Relaxed structures from a DFT study of Mn on Ga's site in Ga2O3 (C2/m)

They can include metastable forms and reference structures, such as a clean host or a free molecule. Learned potentials proposed many of the starting structures, and made any amorphous part.

A periodic cell (Ga67MnO102, charge +1, net moment 3 μB), relaxed in HSE06:
170
Lattice="-3.3664 -4.563 -11.2802 -1.3865 -12.168 5.6401 -10.8923 6.084 -5.6401" pbc="T T T"
Ga -13.566 1.52 -15.262
O -13.109 -4.56 -13.48
O -13.105 -1.52 -13.484
O -13.11 1.52 -13.486
Ga -10.199 -3.038 -12.938
Ga -10.197 0.002 -12.94
O -9.207 -1.517 -12.651
O -9.218 -4.562 -12.639
Ga -13.445 -6.08 -12.322
Ga -13.437 -3.04 -12.323
Ga -13.437 -0.001 -12.327
O -11.55 -6.082 -11.634
O -5.415 -4.567 -11.644
O -11.541 -3.044 -11.638
O -11.541 0.005 -11.646
O -13.609 -7.603 -10.91
O -7.467 -6.09 -10.911
O -13.6 -4.563 -10.912
O -7.461 -3.042 -10.92
O -13.593 -1.521 -10.916
Ga -11.707 -10.642 -10.232
Ga -11.723 -7.603 -10.236
Ga -5.571 -6.086 -10.246
Ga -11.706 -4.565 -10.23
Ga -5.58 -3.049 -10.23
Ga -11.702 -1.524 -10.232
Ga -11.707 1.518 -10.236
O -9.806 -7.605 -9.91
O -3.661 -6.086 -9.908
O -9.784 -4.575 -9.875
O -9.787 -1.523 -9.908
O -9.782 1.526 -9.922
Ga -8.809 -9.108 -9.627
Ga -8.809 -6.102 -9.626
Ga -8.8 -3.044 -9.621
Ga -8.806 0 -9.615
O -12.037 -12.16 -9.075
O -12.034 -9.118 -9.064
O -5.925 -7.607 -9.089
O -12.035 -6.09 -9.063
O -5.931 -4.575 -9.071
O -12.037 -3.046 -9.072
O -5.919 -1.526 -9.073
O -12.035 -0.001 -9.076
O -12.043 3.038 -9.079
O -8.34 -12.157 -7.849
O -8.389 -9.037 -7.802
O -8.391 -6.172 -7.801
O -8.342 -3.052 -7.842
O -8.345 0.002 -7.843
Ga -5.453 -13.688 -7.3
Ga -5.45 -10.644 -7.303
Ga -11.581 -9.131 -7.295
Ga -5.447 -7.606 -7.33
Ga -11.582 -6.078 -7.293
Ga -5.453 -4.568 -7.301
Ga -11.585 -3.041 -7.296
Ga -5.456 -1.525 -7.297
Ga -11.584 0 -7.298
Ga -11.588 3.042 -7.302
O -4.47 -12.163 -7.005
O -10.584 -10.643 -7.009
O -4.471 -9.119 -7.003
O -10.544 -7.604 -6.997
O -4.471 -6.091 -7.003
O -10.587 -4.566 -7.005
O -4.472 -3.048 -7.006
O -10.595 -1.523 -7.006
O -10.596 1.523 -7.013
O -10.6 4.565 -7.015
Ga -8.682 -13.694 -6.695
Ga -8.687 -10.668 -6.679
Ga -8.69 -4.542 -6.674
Ga -2.551 -3.043 -6.691
Ga -8.684 -1.515 -6.685
Ga -8.685 1.524 -6.683
Mn -8.693 -7.604 -6.633
O -6.857 -7.604 -6.061
O -6.802 -13.682 -6.005
O -6.815 -10.614 -6.012
O -12.926 -9.118 -6.012
O -12.928 -6.094 -6.011
O -6.816 -4.595 -6.008
O -6.802 -1.531 -5.999
O -6.798 1.523 -6.003
O -8.848 -12.151 -5.276
O -8.861 -9.05 -5.306
O -8.863 -6.159 -5.304
O -2.705 -4.563 -5.278
O -8.85 -3.059 -5.269
O -2.715 -1.525 -5.279
O -8.848 -0.001 -5.273
O -8.846 3.048 -5.277
Ga -6.964 -12.179 -4.588
Ga -6.942 -9.14 -4.581
Ga -13.113 -7.605 -4.593
Ga -6.941 -6.071 -4.58
Ga -6.963 -3.032 -4.583
Ga -6.961 0.005 -4.588
Ga -6.953 3.046 -4.592
O -5.055 -15.214 -4.27
O -5.055 -12.163 -4.273
O -5.041 -9.122 -4.284
O -11.194 -7.604 -4.281
O -5.04 -6.089 -4.283
O -11.174 -4.566 -4.28
O -5.051 -3.05 -4.271
O -11.185 -1.518 -4.266
O -5.047 -0.001 -4.272
O -11.184 1.522 -4.267
Ga -4.071 -13.689 -3.982
Ga -4.055 -10.649 -3.983
Ga -10.212 -9.115 -3.969
Ga -4.043 -7.606 -3.982
Ga -10.215 -6.092 -3.968
Ga -4.05 -4.564 -3.984
Ga -10.2 -3.039 -3.971
Ga -4.064 -1.524 -3.983
Ga -10.194 0.002 -3.977
Ga -10.192 3.043 -3.981
O -7.279 -7.605 -3.456
O -7.315 -10.643 -3.442
O -7.313 -4.569 -3.438
O -7.3 -1.518 -3.429
O -7.292 1.527 -3.432
O -3.609 -13.691 -2.208
O -3.599 -10.65 -2.209
O -9.726 -9.119 -2.208
O -3.597 -7.608 -2.207
O -9.731 -6.085 -2.207
O -3.603 -4.569 -2.206
O -9.74 -3.04 -2.197
O -3.605 -1.524 -2.207
O -3.596 1.52 -2.211
Ga -6.845 -10.649 -1.661
Ga -6.838 -7.607 -1.665
Ga -6.844 -4.564 -1.657
Ga -6.84 -1.519 -1.653
O -5.857 -12.169 -1.378
O -5.851 -9.129 -1.385
O -5.854 -6.085 -1.373
O -11.991 -4.563 -1.372
O -5.855 -3.045 -1.372
Ga -3.939 -12.17 -1.052
Ga -3.934 -9.13 -1.05
Ga -3.937 -3.045 -1.053
Ga -3.937 -0.001 -1.052
Ga -10.073 -7.602 -1.037
Ga -3.936 -6.089 -1.049
Ga -10.079 -4.562 -1.042
O -2.04 -9.132 -0.365
O -8.177 -7.598 -0.364
O -2.042 -6.084 -0.365
O -8.186 -4.563 -0.358
O -2.046 -3.044 -0.371
O -4.094 -10.653 0.357
O -4.094 -7.606 0.357
O -10.235 -6.08 0.367
O -4.099 -4.562 0.367
Ga -2.207 -10.645 1.044
Ga -2.206 -7.603 1.047
Ga -2.201 -4.565 1.034
O -6.424 -9.123 1.366
O -6.417 -6.071 1.398
Ga -5.441 -10.65 1.653
Ga -5.435 -7.604 1.654
O -2.539 -12.166 2.202
O -2.539 -9.125 2.203
O -2.56 -6.076 2.207
Ga -2.088 -12.168 3.98

A periodic cell (Ga67MnO102, net moment 4 μB), relaxed in HSE06:
170
Lattice="-3.3664 -4.563 -11.2802 -1.3865 -12.168 5.6401 -10.8923 6.084 -5.6401" pbc="T T T"
Ga -13.563 1.516 -15.262
O -13.11 -4.563 -13.483
O -13.114 -1.522 -13.483
O -13.109 1.515 -13.485
Ga -10.207 -3.042 -12.934
Ga -10.208 -0.001 -12.932
O -9.215 -4.563 -12.659
O -9.219 -1.522 -12.646
Ga -13.44 -6.086 -12.328
Ga -13.45 -3.042 -12.325
Ga -13.451 -0.003 -12.325
O -5.406 -4.563 -11.652
O -11.551 -6.083 -11.647
O -11.56 -3.037 -11.646
O -11.56 -0.002 -11.643
O -13.595 -7.606 -10.919
O -7.46 -6.078 -10.936
O -13.608 -4.561 -10.915
O -7.461 -3.044 -10.919
O -13.614 -1.521 -10.914
Ga -11.705 -10.643 -10.23
Ga -11.703 -7.599 -10.237
Ga -5.574 -6.084 -10.241
Ga -11.72 -4.554 -10.237
Ga -5.565 -3.044 -10.239
Ga -11.722 -1.518 -10.233
Ga -11.721 1.515 -10.231
O -9.787 -7.586 -9.906
O -3.658 -6.088 -9.914
O -9.811 -4.54 -9.937
O -9.809 -1.515 -9.91
O -9.818 1.506 -9.894
Ga -8.807 -9.109 -9.605
Ga -8.805 -6.05 -9.639
Ga -8.812 -3.031 -9.629
Ga -8.812 -0.003 -9.613
O -12.043 -12.163 -9.07
O -12.035 -9.118 -9.072
O -5.916 -7.607 -9.085
O -12.044 -6.08 -9.076
O -5.889 -4.561 -9.085
O -12.061 -3.037 -9.074
O -5.898 -1.531 -9.072
O -12.068 -0.001 -9.071
O -12.048 3.041 -9.076
O -8.297 -5.973 -7.903
O -8.346 -3.002 -7.857
O -8.355 -12.162 -7.83
O -8.373 -9.112 -7.812
O -8.351 0.012 -7.839
Ga -5.448 -13.693 -7.299
Ga -5.455 -10.653 -7.295
Ga -11.58 -9.124 -7.297
Ga -5.466 -7.609 -7.311
Ga -11.577 -6.073 -7.305
Ga -5.458 -4.567 -7.305
Ga -11.593 -3.033 -7.302
Ga -5.448 -1.528 -7.296
Ga -11.597 0.005 -7.299
Ga -11.592 3.044 -7.3
O -4.461 -12.171 -7.013
O -10.606 -10.649 -6.997
O -4.475 -9.125 -7.009
O -10.57 -7.598 -7.026
O -4.478 -6.092 -7.008
O -10.597 -4.55 -7.016
O -4.463 -3.05 -7.007
O -10.607 -1.513 -7.009
O -10.606 1.523 -7.005
O -10.6 4.562 -7.013
Ga -8.688 -13.692 -6.681
Mn -8.685 -7.593 -6.664
Ga -8.674 -4.534 -6.726
Ga -2.548 -3.045 -6.689
Ga -8.689 -1.506 -6.684
Ga -8.69 1.523 -6.672
Ga -8.696 -10.656 -6.642
O -6.791 -13.695 -6.003
O -6.791 -10.663 -5.994
O -12.93 -9.124 -6.008
O -6.836 -7.615 -6.029
O -12.923 -6.089 -6.011
O -6.796 -4.556 -5.999
O -6.795 -1.516 -6.002
O -6.794 1.52 -5.991
O -8.849 -12.193 -5.262
O -8.851 -6.102 -5.297
O -2.715 -4.563 -5.276
O -8.849 -3.039 -5.284
O -2.704 -1.524 -5.278
O -8.851 0.003 -5.271
O -8.848 3.043 -5.265
O -8.842 -9.243 -5.195
Ga -6.951 -12.182 -4.586
Ga -6.977 -9.158 -4.564
Ga -13.092 -7.611 -4.597
Ga -6.963 -6.079 -4.592
Ga -6.96 -3.039 -4.598
Ga -6.956 0.003 -4.588
Ga -6.955 3.044 -4.585
O -5.034 -15.212 -4.276
O -5.035 -12.176 -4.271
O -5.055 -9.127 -4.272
O -11.173 -7.621 -4.28
O -5.052 -6.086 -4.275
O -11.175 -4.572 -4.277
O -5.046 -3.041 -4.268
O -11.184 -1.526 -4.27
O -5.041 0.003 -4.267
O -11.188 1.518 -4.268
Ga -4.046 -13.694 -3.982
Ga -4.063 -10.647 -3.979
Ga -10.206 -9.152 -3.953
Ga -4.065 -7.608 -3.977
Ga -10.193 -6.096 -3.984
Ga -4.062 -4.564 -3.981
Ga -10.192 -3.047 -3.986
Ga -4.053 -1.52 -3.987
Ga -10.2 -0.003 -3.978
Ga -10.199 3.038 -3.978
O -7.268 -10.678 -3.409
O -7.293 -7.607 -3.439
O -7.305 -4.564 -3.437
O -7.298 -1.521 -3.436
O -7.296 1.523 -3.429
O -3.593 -13.694 -2.206
O -3.602 -10.648 -2.204
O -9.739 -9.127 -2.184
O -3.608 -7.606 -2.201
O -9.734 -6.088 -2.208
O -3.608 -4.566 -2.204
O -9.735 -3.044 -2.209
O -3.594 -1.522 -2.213
O -3.594 1.523 -2.205
Ga -6.84 -7.609 -1.659
Ga -6.839 -4.564 -1.662
Ga -6.838 -1.52 -1.662
Ga -6.827 -10.66 -1.636
O -5.84 -12.181 -1.355
O -5.851 -9.128 -1.363
O -5.855 -6.086 -1.37
O -11.982 -4.565 -1.375
O -5.852 -3.042 -1.373
Ga -3.937 -3.039 -1.05
Ga -3.932 -0.001 -1.054
Ga -3.926 -12.173 -1.048
Ga -3.936 -9.128 -1.042
Ga -10.073 -7.603 -1.036
Ga -3.942 -6.085 -1.04
Ga -10.069 -4.564 -1.049
O -2.044 -9.126 -0.364
O -8.18 -7.603 -0.358
O -2.05 -6.083 -0.361
O -8.18 -4.563 -0.363
O -2.046 -3.044 -0.368
O -4.091 -10.65 0.365
O -4.099 -7.605 0.371
O -10.231 -6.084 0.366
O -4.102 -4.561 0.371
Ga -2.2 -10.649 1.044
Ga -2.208 -7.606 1.05
Ga -2.209 -4.566 1.043
O -6.426 -9.121 1.377
O -6.423 -6.071 1.384
Ga -5.438 -10.644 1.661
Ga -5.44 -7.597 1.673
O -2.53 -12.172 2.199
O -2.538 -9.131 2.205
O -2.548 -6.085 2.209
Ga -2.08 -12.169 3.976

A periodic cell (Ga67MnO102, charge -1, net moment 5 μB), relaxed in HSE06:
170
Lattice="-3.3664 -4.563 -11.2802 -1.3865 -12.168 5.6401 -10.8923 6.084 -5.6401" pbc="T T T"
Ga -13.556 1.518 -15.258
O -13.1 -4.568 -13.492
O -13.107 -1.523 -13.486
O -13.098 1.521 -13.483
Ga -10.21 -3.048 -12.941
Ga -10.21 -0.005 -12.941
O -9.214 -4.565 -12.661
O -9.227 -1.529 -12.648
Ga -13.438 -6.09 -12.333
Ga -13.449 -3.046 -12.331
Ga -13.446 -0.001 -12.326
O -11.548 -6.089 -11.656
O -11.561 -3.041 -11.653
O -5.404 -4.56 -11.646
O -11.559 -0.008 -11.645
O -13.596 -7.609 -10.926
O -7.457 -6.08 -10.926
O -13.607 -4.562 -10.926
O -7.465 -3.048 -10.909
O -13.613 -1.521 -10.919
Ga -11.72 -10.658 -10.242
Ga -11.701 -7.608 -10.232
Ga -5.571 -6.083 -10.223
Ga -11.721 -4.556 -10.247
Ga -5.558 -3.036 -10.239
Ga -11.722 -1.518 -10.238
Ga -11.72 1.523 -10.233
O -9.785 -7.606 -9.889
O -3.651 -6.085 -9.914
O -9.815 -4.548 -9.948
O -9.808 -1.52 -9.912
O -9.815 1.512 -9.901
Ga -8.808 -9.151 -9.623
Ga -8.809 -6.059 -9.627
Ga -8.818 -3.041 -9.615
Ga -8.813 -0.001 -9.624
O -12.062 -12.178 -9.076
O -12.077 -9.143 -9.101
O -5.894 -7.603 -9.064
O -12.077 -6.07 -9.103
O -5.872 -4.549 -9.085
O -12.062 -3.036 -9.081
O -5.894 -1.52 -9.075
O -12.064 0.001 -9.077
O -12.049 3.048 -9.072
O -8.26 -9.28 -7.912
O -8.26 -5.932 -7.916
O -8.363 -12.202 -7.836
O -8.362 -3.01 -7.844
O -8.358 0.007 -7.847
Ga -5.449 -13.691 -7.299
Ga -5.458 -10.653 -7.3
Ga -11.633 -9.136 -7.317
Ga -5.45 -7.605 -7.276
Ga -11.632 -6.076 -7.319
Ga -5.456 -4.559 -7.302
Ga -11.596 -3.039 -7.305
Ga -5.447 -1.519 -7.3
Ga -11.6 0.003 -7.304
Ga -11.594 3.042 -7.298
O -10.722 -7.606 -7.055
O -4.457 -12.173 -7.017
O -10.622 -10.649 -7.019
O -4.459 -9.136 -7.022
O -4.457 -6.075 -7.021
O -10.621 -4.563 -7.025
O -4.457 -3.038 -7.013
O -10.613 -1.515 -7.015
O -10.61 1.52 -7.01
O -10.605 4.561 -7.01
Ga -8.695 -13.699 -6.671
Ga -8.688 -10.655 -6.683
Mn -8.689 -7.606 -6.743
Ga -8.686 -4.556 -6.689
Ga -2.554 -3.044 -6.678
Ga -8.693 -1.512 -6.684
Ga -8.692 1.522 -6.687
O -6.789 -13.703 -6
O -6.773 -10.688 -5.99
O -12.956 -9.143 -5.992
O -12.954 -6.066 -5.991
O -6.773 -4.525 -5.996
O -6.791 -1.505 -6.006
O -6.795 1.521 -6.003
O -6.689 -7.607 -5.912
O -8.85 -12.201 -5.27
O -2.718 -4.565 -5.273
O -8.848 -3.012 -5.28
O -2.706 -1.517 -5.272
O -8.852 0.005 -5.278
O -8.853 3.035 -5.275
O -8.827 -9.258 -5.223
O -8.827 -5.955 -5.226
Ga -6.946 -12.164 -4.594
Ga -6.962 -9.123 -4.594
Ga -13.082 -7.605 -4.597
Ga -6.964 -6.089 -4.595
Ga -6.95 -3.045 -4.601
Ga -6.955 -0.002 -4.599
Ga -6.963 3.037 -4.594
O -5.026 -15.208 -4.271
O -5.025 -12.179 -4.262
O -11.164 -7.607 -4.275
O -11.196 -4.558 -4.264
O -5.033 -3.029 -4.266
O -11.18 -1.526 -4.277
O -5.041 0.004 -4.265
O -11.182 1.519 -4.275
O -5.036 -9.137 -4.241
O -5.04 -6.074 -4.244
Ga -4.034 -13.693 -3.975
Ga -4.048 -10.653 -3.973
Ga -10.185 -9.143 -3.987
Ga -4.067 -7.604 -3.979
Ga -10.183 -6.072 -3.989
Ga -4.058 -4.556 -3.973
Ga -10.191 -3.047 -3.99
Ga -4.046 -1.513 -3.975
Ga -10.2 -0.003 -3.984
Ga -10.197 3.039 -3.98
O -7.261 -10.661 -3.42
O -7.318 -7.606 -3.414
O -7.263 -4.548 -3.426
O -7.289 -1.52 -3.44
O -7.299 1.515 -3.437
O -3.584 -13.69 -2.197
O -3.594 -10.649 -2.194
O -9.752 -9.13 -2.201
O -3.599 -7.603 -2.201
O -9.747 -6.084 -2.203
O -3.59 -4.555 -2.201
O -9.735 -3.045 -2.214
O -3.589 -1.519 -2.203
O -3.599 1.516 -2.197
Ga -6.838 -7.603 -1.654
Ga -6.826 -4.559 -1.656
Ga -6.835 -1.523 -1.666
Ga -6.827 -10.647 -1.65
O -5.842 -12.17 -1.356
O -5.848 -9.122 -1.353
O -5.844 -6.084 -1.366
O -11.986 -4.564 -1.371
O -5.842 -3.036 -1.358
Ga -10.077 -7.606 -1.054
Ga -10.069 -4.563 -1.051
Ga -3.935 -12.168 -1.034
Ga -3.936 -9.121 -1.041
Ga -3.932 -6.08 -1.045
Ga -3.929 -3.039 -1.039
Ga -3.931 -0.003 -1.039
O -2.048 -9.119 -0.364
O -8.19 -7.613 -0.365
O -2.046 -6.084 -0.366
O -8.179 -4.562 -0.371
O -2.04 -3.039 -0.356
O -4.103 -10.637 0.375
O -4.099 -7.602 0.374
O -10.24 -6.093 0.357
O -4.093 -4.562 0.356
Ga -2.203 -7.609 1.043
Ga -2.21 -10.647 1.05
Ga -2.21 -4.563 1.058
O -6.448 -6.101 1.341
O -6.438 -9.126 1.376
Ga -5.445 -10.641 1.67
Ga -5.447 -7.604 1.672
O -2.54 -12.173 2.208
O -2.546 -9.127 2.208
O -2.512 -6.096 2.197
Ga -2.082 -12.168 3.981

A periodic cell (Ga67MnO102, charge +1, net moment 3 μB), relaxed in DD-r2SCAN (26.5% exact exchange):
170
Lattice="-3.3153 -4.5262 -11.2031 -1.3831 -12.0698 5.6015 -10.7797 6.0349 -5.6015" pbc="T T T"
Ga -13.406 1.508 -15.156
O -12.953 -4.523 -13.388
O -12.95 -1.508 -13.391
O -12.954 1.508 -13.393
Ga -10.083 0.001 -12.851
Ga -10.085 -3.014 -12.85
O -9.107 -4.526 -12.556
O -9.096 -1.505 -12.567
Ga -13.294 -6.031 -12.237
Ga -13.286 -3.015 -12.238
Ga -13.286 0 -12.242
O -11.418 -6.033 -11.552
O -5.341 -4.53 -11.56
O -11.41 -3.019 -11.554
O -11.41 0.005 -11.561
O -13.464 -7.542 -10.839
O -7.38 -6.041 -10.841
O -13.454 -4.526 -10.84
O -7.375 -3.017 -10.849
O -13.448 -1.508 -10.844
Ga -11.58 -10.556 -10.162
Ga -11.596 -7.541 -10.167
Ga -5.502 -6.037 -10.175
Ga -11.579 -4.527 -10.16
Ga -5.511 -3.025 -10.161
Ga -11.576 -1.511 -10.162
Ga -11.581 1.506 -10.165
O -9.675 1.514 -9.851
O -9.698 -7.544 -9.839
O -3.612 -6.036 -9.836
O -9.677 -4.537 -9.806
O -9.68 -1.51 -9.837
Ga -8.705 -9.036 -9.561
Ga -8.705 -6.051 -9.56
Ga -8.696 -3.018 -9.555
Ga -8.702 0 -9.549
O -11.916 -12.062 -9.012
O -11.914 -9.044 -9.003
O -5.861 -7.546 -9.024
O -11.914 -6.04 -9.001
O -5.868 -4.538 -9.007
O -11.916 -3.021 -9.009
O -5.856 -1.514 -9.011
O -11.914 -0.001 -9.012
O -11.921 3.014 -9.016
O -8.241 -12.06 -7.796
O -8.289 -8.968 -7.751
O -8.243 -3.027 -7.789
O -8.245 0.002 -7.789
O -8.29 -6.118 -7.75
Ga -5.394 -13.578 -7.25
Ga -5.39 -10.558 -7.252
Ga -5.384 -7.544 -7.278
Ga -11.471 3.018 -7.251
Ga -11.466 -9.057 -7.246
Ga -11.467 -6.029 -7.245
Ga -5.393 -4.53 -7.25
Ga -11.469 -3.017 -7.247
Ga -5.397 -1.512 -7.248
Ga -11.467 0 -7.248
O -4.413 -12.066 -6.959
O -10.471 -10.556 -6.964
O -4.412 -9.047 -6.957
O -10.435 -7.543 -6.953
O -4.413 -6.041 -6.957
O -10.474 -4.529 -6.96
O -4.415 -3.023 -6.961
O -10.481 -1.51 -6.961
O -10.482 1.511 -6.967
O -10.485 4.528 -6.969
Ga -8.587 -13.584 -6.648
Ga -8.593 -10.582 -6.634
Mn -8.598 -7.543 -6.587
Ga -8.595 -4.504 -6.63
Ga -2.513 -3.018 -6.644
Ga -8.589 -1.503 -6.639
Ga -8.59 1.512 -6.636
O -6.724 -13.572 -5.96
O -6.738 -10.529 -5.967
O -12.792 -9.045 -5.966
O -6.775 -7.543 -6.014
O -12.794 -6.045 -5.965
O -6.739 -4.558 -5.963
O -6.725 -1.518 -5.955
O -6.721 1.511 -5.958
O -8.771 -8.979 -5.271
O -8.772 -6.107 -5.27
O -8.758 -12.053 -5.244
O -2.673 -4.525 -5.245
O -8.76 -3.033 -5.237
O -2.682 -1.512 -5.245
O -8.758 -0.001 -5.24
O -8.756 3.023 -5.243
Ga -6.892 -12.08 -4.557
Ga -12.982 -7.544 -4.562
Ga -6.891 -3.008 -4.553
Ga -6.889 0.005 -4.557
Ga -6.882 3.021 -4.56
Ga -6.87 -9.066 -4.549
Ga -6.869 -6.021 -4.548
O -4.988 -9.048 -4.252
O -4.986 -6.041 -4.25
O -5.002 -15.091 -4.237
O -5.002 -12.064 -4.241
O -11.082 -7.543 -4.249
O -11.063 -4.529 -4.248
O -4.998 -3.026 -4.239
O -11.074 -1.505 -4.233
O -4.994 -0.002 -4.24
O -11.073 1.511 -4.234
Ga -4.02 -13.578 -3.954
Ga -4.004 -10.562 -3.954
Ga -3.992 -7.545 -3.953
Ga -4 -4.528 -3.956
Ga -4.014 -1.513 -3.955
Ga -10.084 3.018 -3.952
Ga -10.104 -9.042 -3.94
Ga -10.106 -6.042 -3.94
Ga -10.092 -3.013 -3.943
Ga -10.086 0.003 -3.949
O -7.248 -10.557 -3.418
O -7.212 -7.543 -3.431
O -7.246 -4.532 -3.414
O -7.233 -1.506 -3.405
O -7.226 1.514 -3.408
O -3.563 -13.58 -2.193
O -3.553 -10.563 -2.194
O -9.623 -9.046 -2.192
O -3.551 -7.546 -2.192
O -9.626 -6.035 -2.191
O -3.557 -4.532 -2.191
O -9.636 -3.016 -2.183
O -3.558 -1.512 -2.192
O -3.55 1.507 -2.195
Ga -6.776 -7.546 -1.653
Ga -6.782 -10.563 -1.649
Ga -6.782 -4.527 -1.647
Ga -6.777 -1.507 -1.643
O -5.797 -12.071 -1.371
O -5.791 -9.055 -1.378
O -5.794 -6.035 -1.367
O -11.873 -4.526 -1.365
O -5.795 -3.02 -1.365
Ga -3.898 -12.071 -1.044
Ga -3.893 -9.056 -1.042
Ga -9.975 -7.541 -1.028
Ga -3.895 -6.039 -1.041
Ga -9.98 -4.525 -1.033
Ga -3.897 -3.02 -1.045
Ga -3.896 -0.001 -1.044
O -2.018 -9.058 -0.358
O -8.097 -7.537 -0.357
O -2.02 -6.034 -0.357
O -8.105 -4.526 -0.351
O -2.023 -3.019 -0.363
O -4.059 -10.566 0.352
O -4.059 -7.545 0.352
O -10.142 -6.031 0.361
O -4.064 -4.526 0.361
Ga -2.189 -10.559 1.037
Ga -2.189 -7.541 1.04
Ga -2.184 -4.528 1.027
O -6.368 -9.051 1.36
O -6.362 -6.023 1.39
Ga -5.388 -10.564 1.643
Ga -5.383 -7.544 1.643
O -2.526 -12.067 2.188
O -2.527 -9.051 2.189
O -2.548 -6.027 2.194
Ga -2.08 -12.07 3.953

A periodic cell (Ga67MnO102, net moment 4 μB), relaxed in DD-r2SCAN (26.5% exact exchange):
170
Lattice="-3.3153 -4.5262 -11.2031 -1.3831 -12.0698 5.6015 -10.7797 6.0349 -5.6015" pbc="T T T"
Ga -13.404 1.505 -15.157
O -12.956 -4.524 -13.392
O -12.959 -1.509 -13.392
O -12.954 1.504 -13.393
Ga -10.094 -3.018 -12.847
Ga -10.095 -0.002 -12.846
O -9.104 -4.525 -12.574
O -9.108 -1.51 -12.564
Ga -13.291 -6.036 -12.243
Ga -13.3 -3.016 -12.241
Ga -13.301 -0.002 -12.242
O -11.419 -6.033 -11.564
O -5.332 -4.526 -11.569
O -11.428 -3.012 -11.564
O -11.427 -0.001 -11.561
O -7.373 -6.029 -10.864
O -13.45 -7.544 -10.847
O -13.463 -4.524 -10.845
O -7.375 -3.02 -10.847
O -13.468 -1.508 -10.845
Ga -11.58 -10.558 -10.161
Ga -11.575 -7.538 -10.168
Ga -5.505 -6.033 -10.172
Ga -11.592 -4.518 -10.168
Ga -5.497 -3.019 -10.17
Ga -11.594 -1.506 -10.164
Ga -11.593 1.504 -10.163
O -9.702 -4.505 -9.865
O -9.679 -7.528 -9.834
O -3.609 -6.038 -9.845
O -9.7 -1.504 -9.84
O -9.708 1.496 -9.826
Ga -8.701 -6.005 -9.572
Ga -8.707 -3.008 -9.561
Ga -8.702 -9.042 -9.544
Ga -8.707 -0.002 -9.549
O -11.923 -12.066 -9.009
O -11.914 -9.045 -9.01
O -5.853 -7.545 -9.024
O -11.921 -6.032 -9.014
O -5.826 -4.523 -9.023
O -11.938 -3.013 -9.012
O -5.835 -1.517 -9.01
O -11.944 -0.001 -9.01
O -11.925 3.018 -9.015
O -8.254 -12.07 -7.781
O -8.263 -9.06 -7.772
O -8.2 -5.927 -7.845
O -8.246 -2.98 -7.801
O -8.251 0.012 -7.788
Ga -5.39 -13.581 -7.251
Ga -5.405 -7.546 -7.264
Ga -11.459 -6.024 -7.256
Ga -5.399 -4.528 -7.256
Ga -11.476 -3.008 -7.253
Ga -11.479 0.006 -7.252
Ga -11.474 3.02 -7.252
Ga -5.396 -10.565 -7.247
Ga -11.462 -9.052 -7.249
Ga -5.389 -1.514 -7.248
O -4.405 -12.072 -6.968
O -10.492 -10.565 -6.954
O -4.419 -9.05 -6.964
O -10.454 -7.537 -6.984
O -4.421 -6.041 -6.964
O -10.484 -4.513 -6.97
O -4.406 -3.024 -6.963
O -10.492 -1.5 -6.965
O -10.491 1.511 -6.961
O -10.485 4.527 -6.969
Ga -8.581 -4.497 -6.67
Ga -8.593 -13.583 -6.635
Ga -8.598 -10.573 -6.606
Mn -8.587 -7.533 -6.621
Ga -2.51 -3.019 -6.644
Ga -8.594 -1.493 -6.639
Ga -8.594 1.512 -6.629
O -6.715 -13.585 -5.959
O -12.794 -9.049 -5.965
O -6.761 -7.551 -5.989
O -12.788 -6.039 -5.967
O -6.717 -4.516 -5.954
O -6.718 -1.501 -5.957
O -6.713 -10.577 -5.95
O -6.717 1.509 -5.948
O -8.759 -6.033 -5.253
O -8.758 -12.093 -5.232
O -8.753 -9.16 -5.172
O -2.682 -4.525 -5.245
O -8.759 -3.01 -5.25
O -2.671 -1.51 -5.246
O -8.761 0.005 -5.24
O -8.758 3.019 -5.235
Ga -6.88 -12.083 -4.557
Ga -12.962 -7.547 -4.567
Ga -6.894 -6.024 -4.558
Ga -6.887 -3.011 -4.566
Ga -6.884 0.004 -4.558
Ga -6.884 3.019 -4.556
Ga -6.904 -9.082 -4.536
O -11.061 -7.554 -4.251
O -4.982 -15.088 -4.244
O -4.983 -12.076 -4.239
O -5.003 -9.052 -4.243
O -5 -6.036 -4.246
O -11.067 -4.53 -4.243
O -4.992 -3.014 -4.237
O -11.074 -1.511 -4.239
O -4.988 0.003 -4.236
O -11.077 1.507 -4.237
Ga -3.997 -13.582 -3.955
Ga -4.013 -10.56 -3.953
Ga -4.015 -7.545 -3.952
Ga -10.086 -6.041 -3.953
Ga -4.012 -4.526 -3.955
Ga -10.084 -3.019 -3.957
Ga -4.002 -1.507 -3.959
Ga -10.091 -0.002 -3.952
Ga -10.091 3.015 -3.952
Ga -10.098 -9.074 -3.929
O -7.204 -10.589 -3.387
O -7.226 -7.544 -3.418
O -7.235 -4.521 -3.41
O -7.231 -1.506 -3.412
O -7.23 1.511 -3.407
O -3.547 -13.583 -2.192
O -3.556 -10.56 -2.191
O -9.635 -9.051 -2.173
O -3.562 -7.544 -2.189
O -9.63 -6.037 -2.191
O -3.561 -4.529 -2.192
O -9.632 -3.018 -2.194
O -3.547 -1.509 -2.199
O -3.548 1.51 -2.191
Ga -6.775 -1.507 -1.651
Ga -6.765 -10.572 -1.627
Ga -6.778 -7.546 -1.65
Ga -6.775 -4.525 -1.648
O -5.781 -12.081 -1.35
O -5.791 -9.053 -1.359
O -5.794 -6.036 -1.367
O -11.865 -4.527 -1.368
O -5.791 -3.015 -1.365
Ga -3.886 -12.074 -1.042
Ga -3.895 -9.053 -1.036
Ga -9.975 -7.541 -1.03
Ga -3.9 -6.035 -1.035
Ga -9.971 -4.525 -1.04
Ga -3.895 -3.015 -1.044
Ga -3.891 -0.001 -1.046
O -2.022 -9.051 -0.359
O -8.1 -7.542 -0.354
O -2.026 -6.034 -0.358
O -8.099 -4.524 -0.356
O -2.023 -3.019 -0.363
O -4.055 -10.564 0.358
O -4.063 -7.543 0.362
O -10.138 -6.034 0.36
O -4.065 -4.525 0.36
Ga -2.183 -10.561 1.036
Ga -2.19 -7.544 1.04
Ga -2.191 -4.529 1.033
O -6.37 -9.049 1.367
O -6.369 -6.027 1.37
Ga -5.384 -10.558 1.649
Ga -5.387 -7.538 1.659
O -2.518 -12.072 2.183
O -2.528 -9.055 2.19
O -2.533 -6.035 2.192
Ga -2.073 -12.069 3.948
